Relaxed structures: P63mc GaN(11-20) on Pca21 HfO2(210)

2 cells of GaN(11-20) on 1 of HfO2(210), with [0001] along [001]; the film is strained by +2.6% and −2.8% in the plane and +0.0% along its normal. The learned potential PET-MAD placed the film on the substrate, for up to three pairs of terminations. DFT then relaxed up to 6 Å on each side of the interface, with the rest of the substrate held and the rest of the film rigid, and the same atoms of each slab alone.

The strained slab of P63mc GaN(11-20) alone (48 Ga and 48 N atoms), relaxed in r2SCAN+rVV10:
96
Lattice="5.0371 0 0 0 11.3077 0 0 0 30.72" pbc="T T F"
N 3.084 0.212 6.623
N 0.565 2.102 6.623
N 3.084 5.866 6.623
N 0.565 7.755 6.623
Ga 1.277 0.403 6.839
Ga 3.796 1.911 6.839
Ga 1.277 6.057 6.839
Ga 3.796 7.565 6.838
Ga 1.165 3.062 8.165
N 3.093 3.058 8.207
N 0.575 4.91 8.208
Ga 3.683 4.906 8.165
Ga 1.164 8.716 8.165
N 3.093 8.712 8.208
N 0.575 10.564 8.208
Ga 3.683 10.559 8.165
Ga 1.169 0.225 9.818
N 3.104 0.221 9.797
N 0.586 2.094 9.798
Ga 3.688 2.089 9.817
Ga 1.169 5.879 9.818
N 3.104 5.875 9.797
N 0.586 7.748 9.798
Ga 3.688 7.743 9.817
Ga 1.165 3.046 11.383
N 3.099 3.059 11.389
N 0.581 4.91 11.389
Ga 3.684 4.923 11.382
Ga 1.166 8.7 11.383
N 3.099 8.712 11.389
N 0.581 10.564 11.389
Ga 3.684 10.576 11.382
Ga 1.165 0.22 12.972
N 3.1 0.229 12.971
N 0.582 2.087 12.972
Ga 3.685 2.095 12.971
Ga 1.165 5.874 12.972
N 3.1 5.883 12.971
N 0.582 7.74 12.972
Ga 3.685 7.749 12.971
Ga 1.165 3.047 14.563
N 3.1 3.056 14.562
N 0.582 4.913 14.563
Ga 3.685 4.922 14.562
Ga 1.165 8.701 14.563
N 3.1 8.71 14.562
N 0.582 10.567 14.563
Ga 3.685 10.576 14.562
Ga 1.165 0.22 16.154
N 3.1 0.229 16.153
N 0.582 2.087 16.154
Ga 3.685 2.095 16.153
Ga 1.165 5.874 16.154
N 3.1 5.883 16.153
N 0.582 7.74 16.154
Ga 3.685 7.749 16.153
Ga 1.165 3.047 17.745
N 3.1 3.056 17.744
N 0.582 4.913 17.745
Ga 3.685 4.922 17.743
Ga 1.165 8.701 17.745
N 3.1 8.71 17.744
N 0.582 10.567 17.745
Ga 3.685 10.576 17.743
Ga 1.165 0.22 19.335
N 3.1 0.229 19.334
N 0.582 2.087 19.335
Ga 3.685 2.095 19.334
Ga 1.165 5.874 19.335
N 3.1 5.883 19.334
N 0.582 7.74 19.335
Ga 3.685 7.749 19.334
N 3.107 3.045 20.928
Ga 1.171 3.054 20.899
N 0.589 4.922 20.928
Ga 3.689 4.914 20.898
Ga 1.171 8.708 20.899
N 3.107 8.699 20.928
N 0.589 10.576 20.928
Ga 3.689 10.568 20.898
N 3.097 0.227 22.513
N 0.579 2.087 22.514
N 3.097 5.881 22.513
N 0.579 7.741 22.514
Ga 1.167 0.238 22.555
Ga 3.686 2.076 22.556
Ga 1.167 5.892 22.555
Ga 3.686 7.73 22.556
Ga 1.28 3.24 23.869
Ga 3.798 4.727 23.868
Ga 1.28 8.894 23.869
Ga 3.798 10.381 23.868
N 3.083 3.033 24.103
N 0.564 4.935 24.103
N 3.083 8.687 24.103
N 0.564 10.589 24.103
